Relaxed structures: Fm-3m KF(100) on P-43m Cu3TaS4(110)

6 cells of KF(100) on 2 of Cu3TaS4(110), with [011] along [1-10]; the film is strained by +3.2% and −2.7% in the plane and +0.1% along its normal. The learned potential PET-MAD placed the film on the substrate, for up to three pairs of terminations. DFT then relaxed up to 6 Å on each side of the interface, with the rest of the substrate held and the rest of the film rigid, and the same atoms of each slab alone.

The interface (30 Cu, 42 F, 42 K, 40 S and 10 Ta atoms), relaxed in r2SCAN+rVV10:
164
Lattice="0 7.7047 0 -10.8961 0 0 0 0 51.2" pbc="T T F"
S -6.725 4.212 6.827
S -1.277 4.212 6.827
Cu -7.927 6 7.278
Cu -2.478 6 7.278
Ta -8.155 3.852 8.642
Ta -2.707 3.852 8.642
S -9.53 2.035 8.686
S -4.082 2.035 8.686
Cu -10.88 3.923 8.74
Cu -5.432 3.923 8.74
S -9.494 5.798 8.828
S -4.046 5.798 8.828
Cu -8.243 1.918 10.603
Cu -2.795 1.918 10.603
S -6.86 3.804 10.558
S -1.412 3.804 10.558
Cu -8.118 5.724 10.679
Cu -2.67 5.724 10.679
S -6.843 7.703 10.677
S -1.395 7.703 10.677
Ta -8.172 0 12.557
Cu -5.448 0 12.557
Ta -2.724 0 12.557
Cu 0 0 12.557
S -9.505 1.885 12.557
S -4.057 1.885 12.557
S -9.505 5.819 12.557
S -4.057 5.819 12.557
S -6.839 0 14.442
S -1.391 0 14.442
Cu -8.172 1.926 14.483
Cu -2.724 1.926 14.483
S -6.839 3.852 14.524
S -1.391 3.852 14.524
Cu -8.172 5.779 14.483
Cu -2.724 5.779 14.483
S -9.505 1.967 16.409
S -4.057 1.967 16.409
Ta -8.172 3.852 16.409
Cu -5.448 3.852 16.409
Ta -2.724 3.852 16.409
Cu 0 3.852 16.409
S -9.505 5.738 16.409
S -4.057 5.738 16.409
Cu -8.172 1.926 18.335
Cu -2.724 1.926 18.335
S -6.839 3.852 18.295
S -1.391 3.852 18.295
Cu -8.172 5.779 18.335
Cu -2.724 5.779 18.335
S -6.839 0 18.376
S -1.391 0 18.376
Ta -8.172 0 20.262
Cu -5.448 0 20.262
Ta -2.724 0 20.262
Cu 0 0 20.262
S -9.505 1.885 20.262
S -4.057 1.885 20.262
S -9.505 5.819 20.262
S -4.057 5.819 20.262
S -6.83 0.008 22.139
S -1.391 0.014 22.145
Cu -2.801 1.918 22.188
Cu -8.13 1.96 22.166
S -1.43 3.81 22.175
S -6.815 3.911 22.222
Cu -8.173 5.784 22.185
Cu -2.676 5.773 22.212
Cu -10.844 3.752 23.938
S -9.403 1.962 24.093
S -4.146 2.047 24.075
Ta -2.675 3.79 24.133
Ta -8.134 3.872 24.125
Cu -5.386 4.038 24.077
S -9.567 5.716 24.062
S -3.83 5.817 24.265
S -1.216 3.696 25.888
S -6.768 4.148 25.94
Cu -8.489 5.67 26.031
Cu -2.334 5.682 25.957
F -1.939 6.546 27.64
K -0.083 0.961 27.717
F -8.998 6.411 27.745
K -3.747 0.709 28.344
K -7.278 0.752 28.3
K -3.823 4.406 28.416
K -0.022 4.508 28.523
F -9.175 2.6 28.616
F -5.513 2.543 28.726
F -1.891 2.565 28.69
F -5.51 6.461 28.663
K -7.276 4.461 28.801
F -7.355 0.647 31.118
F -3.665 0.632 31.144
F -3.671 4.535 31.116
F -0.046 4.593 31.112
F -0.068 0.581 31.161
K -9.191 2.529 31.174
K -5.486 2.549 31.234
K -1.858 2.556 31.18
K -9.132 6.483 31.212
K -5.498 6.467 31.197
K -1.898 6.459 31.177
F -7.373 4.526 31.285
K -7.326 0.658 33.819
K -3.694 0.658 33.819
K -0.062 0.658 33.819
F -9.142 2.584 33.819
F -5.51 2.584 33.819
F -1.878 2.584 33.819
K -7.326 4.511 33.819
K -3.694 4.511 33.819
K -0.062 4.511 33.819
F -9.142 6.437 33.819
F -5.51 6.437 33.819
F -1.878 6.437 33.819
F -7.326 0.658 36.459
F -3.694 0.658 36.459
F -0.062 0.658 36.459
K -9.142 2.584 36.459
K -5.51 2.584 36.459
K -1.878 2.584 36.459
F -7.326 4.511 36.459
F -3.694 4.511 36.459
F -0.062 4.511 36.459
K -9.142 6.437 36.459
K -5.51 6.437 36.459
K -1.878 6.437 36.459
K -7.326 0.658 39.1
K -3.694 0.658 39.1
K -0.062 0.658 39.1
F -9.142 2.584 39.1
F -5.51 2.584 39.1
F -1.878 2.584 39.1
K -7.326 4.511 39.1
K -3.694 4.511 39.1
K -0.062 4.511 39.1
F -9.142 6.437 39.1
F -5.51 6.437 39.1
F -1.878 6.437 39.1
K -9.133 2.592 41.742
K -5.501 2.592 41.742
K -1.869 2.592 41.742
K -9.133 6.444 41.742
K -5.501 6.444 41.742
K -1.869 6.444 41.742
F -7.324 0.662 41.755
F -3.692 0.662 41.755
F -0.06 0.662 41.755
F -7.324 4.514 41.755
F -3.692 4.514 41.755
F -0.06 4.514 41.755
K -7.326 0.658 44.385
K -3.694 0.658 44.385
K -0.062 0.658 44.385
F -9.143 2.583 44.362
F -5.511 2.583 44.362
F -1.879 2.583 44.362
K -7.326 4.51 44.385
K -3.694 4.51 44.385
K -0.062 4.51 44.385
F -9.143 6.435 44.362
F -5.511 6.435 44.362
F -1.879 6.435 44.362

The strained slab of Fm-3m KF(100) alone (42 F and 42 K atoms), relaxed in r2SCAN+rVV10:
84
Lattice="0 7.7047 0 -10.8961 0 0 0 0 30.24" pbc="T T F"
K -7.317 0.66 7.194
K -3.685 0.66 7.194
K -0.053 0.66 7.194
F -9.133 2.586 7.213
F -5.501 2.586 7.213
F -1.869 2.586 7.213
K -7.317 4.513 7.194
K -3.685 4.513 7.194
K -0.053 4.513 7.194
F -9.133 6.439 7.213
F -5.501 6.439 7.213
F -1.869 6.439 7.213
F -7.317 0.661 9.831
F -3.685 0.661 9.831
F -0.053 0.661 9.831
K -9.133 2.587 9.84
K -5.501 2.587 9.84
K -1.869 2.587 9.84
F -7.317 4.513 9.831
F -3.685 4.513 9.831
F -0.053 4.513 9.831
K -9.133 6.439 9.84
K -5.501 6.439 9.84
K -1.869 6.439 9.84
K -7.317 0.66 12.48
K -3.685 0.66 12.48
K -0.053 0.66 12.48
F -9.133 2.587 12.48
F -5.501 2.587 12.48
F -1.869 2.587 12.48
K -7.317 4.513 12.48
K -3.685 4.513 12.48
K -0.053 4.513 12.48
F -9.133 6.439 12.48
F -5.501 6.439 12.48
F -1.869 6.439 12.48
F -7.317 0.66 15.12
F -3.685 0.66 15.12
F -0.053 0.66 15.12
K -9.133 2.587 15.12
K -5.501 2.587 15.12
K -1.869 2.587 15.12
F -7.317 4.513 15.12
F -3.685 4.513 15.12
F -0.053 4.513 15.12
K -9.133 6.439 15.12
K -5.501 6.439 15.12
K -1.869 6.439 15.12
K -7.317 0.66 17.761
K -3.685 0.66 17.761
K -0.053 0.66 17.761
F -9.133 2.587 17.761
F -5.501 2.587 17.761
F -1.869 2.587 17.761
K -7.317 4.513 17.761
K -3.685 4.513 17.761
K -0.053 4.513 17.761
F -9.133 6.439 17.761
F -5.501 6.439 17.761
F -1.869 6.439 17.761
F -7.315 0.664 20.416
F -3.682 0.664 20.416
F -0.05 0.664 20.416
K -9.123 2.594 20.403
K -5.491 2.594 20.403
K -1.859 2.594 20.403
F -7.315 4.517 20.416
F -3.682 4.517 20.416
F -0.05 4.517 20.416
K -9.123 6.447 20.403
K -5.491 6.447 20.403
K -1.859 6.447 20.403
K -7.316 0.66 23.046
K -3.684 0.66 23.046
K -0.052 0.66 23.046
F -9.133 2.585 23.023
F -5.501 2.585 23.023
F -1.869 2.585 23.023
K -7.316 4.513 23.046
K -3.684 4.513 23.046
K -0.052 4.513 23.046
F -9.133 6.437 23.023
F -5.501 6.437 23.023
F -1.869 6.437 23.023
